Relaxed structures: amorphous Ge18Si15S67

A learned potential made each cell by melting and quenching, and set its density. DFT then relaxed only the atoms.

A cell of the glass (Ge14S53Si12), relaxed in r2SCAN-D3:
79
Lattice="13.6553 0 0 0 13.6553 0 0 0 13.6553" pbc="T T T"
Ge 5.703 7.336 -0.001
S 0.737 7.059 0.074
S 5.214 5.168 0.178
S 11.404 8.849 0.276
S 6.483 1.936 0.516
S 9.837 0.751 0.638
Ge 7.096 4.07 0.556
S 7.657 7.702 0.992
S 3.989 8.349 1.033
Ge 5.355 13.343 2.129
S 7.989 4.504 2.547
Si 7.517 6.55 2.808
S 4.236 11.421 2.852
S 10.992 10.932 3.343
Ge 12.171 8.906 3.369
S 7.295 13.397 3.442
S 4.395 1.328 3.495
S 5.712 6.983 3.846
S 0.716 9.73 4.099
S 8.935 7.308 4.209
S 7.317 10.213 4.344
Ge 5.285 11.072 4.739
Si 5.899 0.602 4.773
Si 7.112 8.198 4.938
Si 11.343 11.027 5.392
S 3.946 9.503 5.6
S 0.689 6.588 5.761
Si 0.278 8.691 5.834
S 6.564 2.357 5.88
S 11.744 8.919 5.944
S 12.821 12.416 6.049
S 10.401 1.468 6.205
S 5.335 12.759 6.205
S 9.701 11.69 6.595
Si 11.093 13.246 6.988
S 7.016 7.917 7.051
Ge 4.91 8.586 7.351
S 3.823 6.649 7.517
Si 1.73 7.049 7.565
S 1.167 9.105 7.743
S 6.915 1.62 7.771
S 3.384 2.97 7.908
S 12.691 3.402 8.01
Si 11.002 2.088 8.145
S 10.99 6.709 8.374
S 11.43 0.189 9.007
Ge 5.351 2.681 8.963
S 4.912 10.085 9.022
S 1.017 5.804 9.162
S 9.631 3.302 9.267
Ge 11.416 4.685 9.304
S 2.52 13.345 9.341
S 6.014 4.762 9.438
Ge 2.632 4.287 9.557
Ge 11.176 7.739 10.301
S 1.376 11.927 10.292
S 4.396 5.15 10.637
S 9.482 9.086 10.675
S 13.055 8.856 10.827
S 5.075 1.613 10.888
Ge 2.886 1.207 10.979
Si 4.621 9.343 10.988
S 1.578 3.019 11.069
S 2.76 8.324 11.107
S 8.305 0.361 11.477
S 6.226 8.078 11.602
S 11.501 6.12 11.868
S 11.333 12.048 12.023
S 4.682 11.152 12.119
Ge 2.539 11.791 12.189
Ge 10.271 10.151 12.491
Si 12.728 7.766 12.628
S 8.693 3.793 12.657
Si 9.541 12.894 12.83
S 2.578 0.224 12.96
Si 8.329 1.727 13.113
Ge 2.315 8.606 13.258
S 8.555 11.104 13.515
S 1.35 10.579 13.638

A cell of the glass (Ge15S54Si12), relaxed in r2SCAN-D3:
81
Lattice="13.7687 0 0 0 13.7687 0 0 0 13.7687" pbc="T T T"
Ge 8.817 3.915 0.026
S 5.078 4.298 0.045
S 0.081 11.335 0.237
S 9.104 7.233 0.881
S 5.143 0.579 0.975
S 2.037 5.988 1.094
Si 6.908 13.167 1.294
Ge 1.821 10.542 1.356
S 10.529 10.537 1.404
Si 2.933 7.906 1.477
Si 3.972 5.342 1.662
S 8.534 0.577 2.049
S 4.876 7.215 2.091
S 2.263 12.528 2.258
S 6.113 11.654 2.606
Ge 4.391 13.063 2.613
Ge 9.977 6.706 2.827
S 1.735 8.931 2.902
S 4.161 3.947 3.256
S 10.465 4.6 3.437
S 11.876 7.717 3.409
Ge 11.324 9.864 3.363
S 13.198 10.816 4.177
S 8.292 6.926 4.266
S 4.262 0.629 4.413
S 12.464 12.671 4.688
S 9.691 10.411 4.765
Ge 3.743 5.041 5.175
Si 9.455 5.359 5.164
S 4.489 7.109 5.565
S 3.011 11.416 5.645
S 1.608 5.542 5.653
Ge 10.85 11.874 5.996
Si 4.252 13.084 6.083
S 8.361 3.986 6.356
S 6.282 12.551 6.4
S 4.603 3.642 6.691
S 10.728 6.184 6.671
Si 2.697 7.035 6.753
S 9.495 13.442 6.784
S 1.585 8.828 7.009
Si 3.039 10.335 7.489
S 3.436 0.566 7.61
Si 9.264 5.219 7.866
S 4.931 9.499 8.004
S 11.51 11.03 7.973
Ge 6.155 11.368 8.275
Ge 3.496 4.257 8.549
S 1.533 3.177 8.62
Ge 9.692 12.157 8.608
S 3.082 6.433 8.754
S 7.8 6.502 8.767
S 8.14 10.521 8.75
S 2.167 11.417 9.12
Si 3.472 13.111 9.342
S 10.102 4.344 9.611
S 5.436 12.583 9.998
S 4.816 3.589 10.248
S 9.693 13.536 10.35
Si 8.845 5.832 10.493
Ge 1.583 2.229 10.613
S 13.188 1.658 10.819
S 13.344 13.343 10.778
S 2.882 0.461 11.072
S 9.765 7.57 11.289
S 11.301 10.602 11.686
Ge 11.366 12.83 11.663
S 7.527 4.847 11.838
S 4.151 6.684 11.774
Si 3.872 4.614 11.892
S 1.93 3.797 12.228
S 8.599 1.966 12.494
Ge 6.139 6.503 13.04
S 11.038 4.597 13.077
Ge 10.709 6.741 13.15
S 7.802 12.468 13.273
S 12.649 7.837 13.498
S 3.149 9.394 13.739
Ge 12.098 9.987 13.69
S 11.193 13.739 13.673
Si 9.089 0.368 13.75

A cell of the glass (Ge14S53Si12), relaxed in r2SCAN-D3:
79
Lattice="13.6553 0 0 0 13.6553 0 0 0 13.6553" pbc="T T T"
Si 4.123 7.559 0.154
Si 8.661 7.481 0.339
S 0.327 10.289 0.521
S 4.246 9.654 0.605
S 8.034 5.491 0.721
S 7.669 12.706 0.76
S 10.699 7.622 0.958
S 7.472 9.043 1.14
S 4.518 6.391 1.863
S 1.597 2.216 2.548
S 0.854 5.911 2.516
S 11.903 3.811 2.778
S 3.414 3.088 2.951
Ge 2.781 6.724 3.286
Ge 0.388 3.907 3.397
S 12.869 11.805 3.42
S 2.399 8.919 3.486
S 12.433 9.804 3.59
S 8.868 2.35 4.065
S 9.265 12.247 4.26
Ge 10.956 2.821 4.546
Ge 0.564 9.076 4.773
Ge 11.351 12.738 4.825
S 12.301 1.098 4.977
Ge 3.133 3.816 5.074
S 3.671 5.978 5.163
S 7.406 5.398 5.461
S 9.452 8.923 5.459
S 5.941 1.915 5.622
S 0.946 3.708 5.554
Ge 7.743 3.321 5.794
Si 9.445 10.965 6.012
S 11.161 4.456 6.07
S 0.042 7.316 6.056
S 5.978 8.294 6.187
S 0.895 10.479 6.465
S 4.397 2.795 6.645
S 11.25 11.813 6.815
Si 7.853 8.842 6.927
Ge 6.331 6.337 7.473
Si 0.04 8.846 7.543
S 7.916 10.948 7.466
S 8.678 2.638 7.795
Si 10.629 3.427 7.836
S 12.058 1.937 8.413
S 8.243 7.432 8.43
S 11.723 8.995 8.411
S 11.144 4.873 9.44
S 1.132 8.641 9.38
S 0.967 4.166 9.668
Si 12.63 3.336 9.904
S 4.178 2.725 10.143
Si 12.909 9.317 10.124
S 1.137 0.781 10.312
Si 2.129 2.66 10.701
S 12.642 11.375 10.658
S 7.652 4.596 10.894
S 7.227 1.053 11.405
S 6.823 11.136 11.67
S 2.377 11.184 11.674
Ge 9.673 5.181 11.798
S 8.959 7.766 11.842
S 12.496 8.01 11.779
S 12.163 2.606 11.856
Ge 5.255 1.921 11.973
Si 0.282 1.427 12.16
S 5.487 7.046 12.214
Ge 0.343 11.657 12.415
Si 6.55 13.051 12.603
Ge 6.505 5.147 12.705
S 1.839 2.753 12.809
Si 10.742 8.659 12.751
S 10.302 10.734 12.916
S 4.538 0.074 12.983
S 2.173 7.452 12.951
Ge 2.263 9.652 13.287
Ge 8.109 10.753 13.462
S 13.485 13.54 13.514
S 5.302 3.495 13.562

A cell of the glass (Ge14S53Si12), relaxed in r2SCAN-D3:
79
Lattice="13.6553 0 0 0 13.6553 0 0 0 13.6553" pbc="T T T"
S 6.973 7.345 0.258
Si 11.811 11.429 0.479
Ge 8.439 12.652 0.661
S 11.625 9.323 0.831
S 5.207 4.343 1.094
Si 6.838 5.638 1.541
S 8.464 0.974 1.565
S 8.767 4.79 1.585
S 2.776 6.824 1.942
S 8.185 10.968 2.127
Ge 6.289 1.114 2.44
S 12.032 12.04 2.512
Si 4.253 5.468 2.623
Si 12.539 9.962 2.662
S 13.454 5.096 2.788
S 1.013 9.726 2.795
S 10.826 2.877 3.41
S 6.047 6.448 3.399
Si 9.02 4.001 3.586
Ge 1.656 5.917 3.652
S 8.145 12.087 3.849
S 6.285 12.944 3.904
S 3.234 4.375 4.128
S 7.411 2.734 4.175
Ge 12.468 3.969 4.444
S 11.925 8.88 4.39
Ge 0.467 9.026 4.828
S 8.917 5.471 5.077
Ge 6.73 4.717 5.343
S 13.653 2.41 5.496
S 1.575 7.197 5.466
S 12.167 5.242 6.225
S 0.964 10.622 6.292
Si 13.054 3.553 7.217
S 6.975 9.731 7.612
S 10.626 10.446 7.557
S 8.559 13.268 7.709
S 12.892 7.902 7.986
S 6.043 6.318 8.193
Ge 0.723 9.56 8.249
Ge 8.619 11.099 8.249
S 11.35 2.894 8.334
S 1.156 3.862 8.367
S 9.463 7.042 8.391
Ge 10.952 8.664 8.816
Ge 7.465 7.927 8.87
S 2.701 8.702 8.927
S 4.794 3.408 9.074
S 0.033 11.139 9.634
S 3.447 10.465 9.663
Ge 9.316 13.43 9.835
S 5.402 13.6 9.872
Si 5.718 5.111 9.978
S 11.563 13.551 10.014
Si 12.073 1.949 10.1
S 12.375 5.732 10.123
Ge 0.787 2.623 10.217
S 2.38 1.05 10.309
Si 4.398 1.752 10.433
S 8.727 11.375 10.452
S 7.123 8.565 10.977
S 8.394 1.32 11.14
S 7.546 5.008 11.106
S 10.961 9.008 11.054
S 4.555 6.188 11.411
Si 6.515 0.415 11.64
Ge 12.373 7.385 11.612
Ge 0.756 10.429 11.615
S 3.009 10.594 11.682
S 11.259 2.839 11.864
Si 12.538 4.553 11.884
Si 6.567 6.732 11.92
S 0.724 8.247 12.038
S 0.915 3.883 12.069
S 5.284 2.035 12.348
S 6.594 12.434 12.99
S 13.649 11.924 13.104
S 10.325 12.494 13.079
S 11.963 5.991 13.344

A cell of the glass (Ge15S54Si12), relaxed in r2SCAN-D3:
81
Lattice="13.7687 0 0 0 13.7687 0 0 0 13.7687" pbc="T T T"
S 2.288 9.905 0.231
S 12.425 3.792 0.512
S 0.596 13.177 0.491
Ge 6.867 4.203 0.562
Ge 0.267 10.961 0.641
S 6.423 9.064 0.928
Ge 7.234 6.999 1.219
S 1.597 5.769 1.318
S 8.491 2.957 1.471
Ge 4.523 12.305 1.546
S 6.542 13.252 1.466
S 12.376 7.768 1.912
S 5.733 5.505 1.955
S 12.514 4.058 2.544
Ge 13.522 6.063 2.579
Si 0.597 12.994 2.615
S 8.687 7.603 2.81
Si 7.403 9.295 2.828
S 0.094 10.953 2.877
S 8.682 11.001 3.082
Ge 7.599 2.325 3.389
Si 7.421 12.709 3.356
S 13.099 0.667 3.54
S 5.373 2.196 3.51
S 2.455 13.542 3.58
S 8.793 0.484 3.875
S 1.908 3.114 4.143
S 5.85 9.144 4.293
Si 1.147 1.172 4.543
S 0.458 6.284 4.713
S 5.99 12.493 4.926
S 7.78 3.824 5.038
S 4.51 5.412 4.974
Si 5.659 3.593 5.12
Si 0.713 4.313 5.461
Si 6.504 10.565 5.741
S 12.543 3.491 5.846
S 8.472 10.205 6.486
S 1.089 0.7 6.623
S 11.252 0.233 6.712
Ge 3.751 4.738 6.942
S 4.939 2.858 7.004
Ge 12.919 1.676 7.109
S 1.599 4.571 7.398
S 5.417 10.342 7.554
S 7.949 0.079 7.845
Ge 6.999 6.175 7.941
Si 9.902 0.884 8.226
S 9.767 3.018 8.213
Si 7.377 9.827 8.293
S 4.44 6.314 8.435
S 11.951 5.571 9.069
S 13.028 2.133 9.271
S 7.505 7.992 9.302
Si 11.423 3.552 9.443
S 4.079 13.353 9.467
S 7.143 4.755 9.848
Si 8.294 13.02 9.78
S 8.071 10.925 10.014
S 10.255 13.766 10.145
Ge 5.023 4.979 10.195
S 3.868 3.075 10.262
S 2.226 13.581 10.313
S 1.478 11.726 10.818
Si 12.081 5.534 11.237
Ge 5.255 12.765 11.315
S 7.182 0.044 11.449
S 10.993 3.68 11.512
S 0.443 5.212 11.507
S 4.946 10.553 11.549
S 4.241 5.798 12.153
S 11.273 7.177 12.2
Ge 3.861 3.614 12.435
Ge 2.979 11.215 12.405
S 3.859 13.273 13.102
S 12.451 10.186 13.202
S 5.699 2.645 13.292
S 7.97 5.837 13.252
Ge 13.216 7.899 13.397
S 2.146 2.717 13.485
Ge 0.691 4.431 13.576

A cell of the glass (Ge14S53Si12), relaxed in r2SCAN-D3:
79
Lattice="13.6553 0 0 0 13.6553 0 0 0 13.6553" pbc="T T T"
S 6.55 1.687 0.25
Ge 0.437 9.601 0.2
S 12.748 7.85 0.348
Ge 7.425 3.761 0.597
Si 10.887 8.821 0.733
S 9.661 13.347 0.803
S 9.529 7.187 0.877
S 2.475 9.091 0.905
S 2.504 5.462 1.077
S 13.187 11.398 1.17
S 12.435 4.923 1.355
S 3.339 2.41 1.55
S 12.991 1.389 1.598
S 4.516 12.923 1.697
Si 5.174 1.292 1.777
S 5.922 4.925 1.983
Si 3.926 4.321 2.202
Ge 2.254 7.312 2.247
Ge 10.999 0.645 2.322
Si 12.277 3.155 2.54
S 10.843 9.555 2.797
S 10.246 2.634 2.998
Ge 9.821 7.558 3.082
Si 12.841 5.674 3.305
S 4.103 7.814 3.507
Ge 8.546 10.885 3.507
S 0.528 7.331 3.652
S 5.873 1.361 3.791
Si 4.703 13.218 3.807
S 11.361 12.878 3.977
S 13.41 3.839 4.235
S 7.899 7.842 4.168
S 3.444 4.28 4.387
S 11.051 6.21 4.356
S 5.611 11.592 4.826
S 9.494 12.635 4.792
S 2.849 13.4 4.852
Ge 3.979 6.262 4.996
S 8.566 9.431 5.305
S 2.634 9.853 5.889
Ge 3.742 11.754 6.064
S 4.522 6.851 6.985
S 0.152 8.317 7.12
S 5.485 3.546 7.709
Si 1.46 9.837 7.694
S 12.01 5.567 7.948
S 2.014 4.922 7.981
S 0.804 11.845 8.072
S 4.363 12.381 8.101
S 2.27 1.389 8.202
Si 4.095 5.065 8.253
S 8.602 6.344 8.252
S 0.322 1.975 8.632
S 9.997 3.09 8.927
Ge 12.538 7.534 8.858
Si 10.185 5.273 9.075
Si 2.621 11.767 9.202
S 11 8.999 9.254
S 2.704 9.633 9.438
Ge 1.099 3.779 9.731
Ge 5.721 3.439 9.944
Ge 9.094 7.798 10.101
Si 3.052 1.18 10.213
S 4.529 5.323 10.307
S 5.172 1.336 10.47
S 0.396 7.012 10.52
Si 9.162 2.678 10.813
S 8.681 0.597 10.967
S 10.366 5.98 11.047
S 2.621 12.88 11.022
S 13.563 5.13 11.07
S 7.499 4.023 11.168
S 2.231 2.74 11.38
S 12.103 13.343 11.739
S 0.218 10.31 11.754
Ge 10.261 0.663 12.548
S 10.499 2.882 12.496
Ge 12.229 11.421 12.786
S 10.319 10.21 12.889
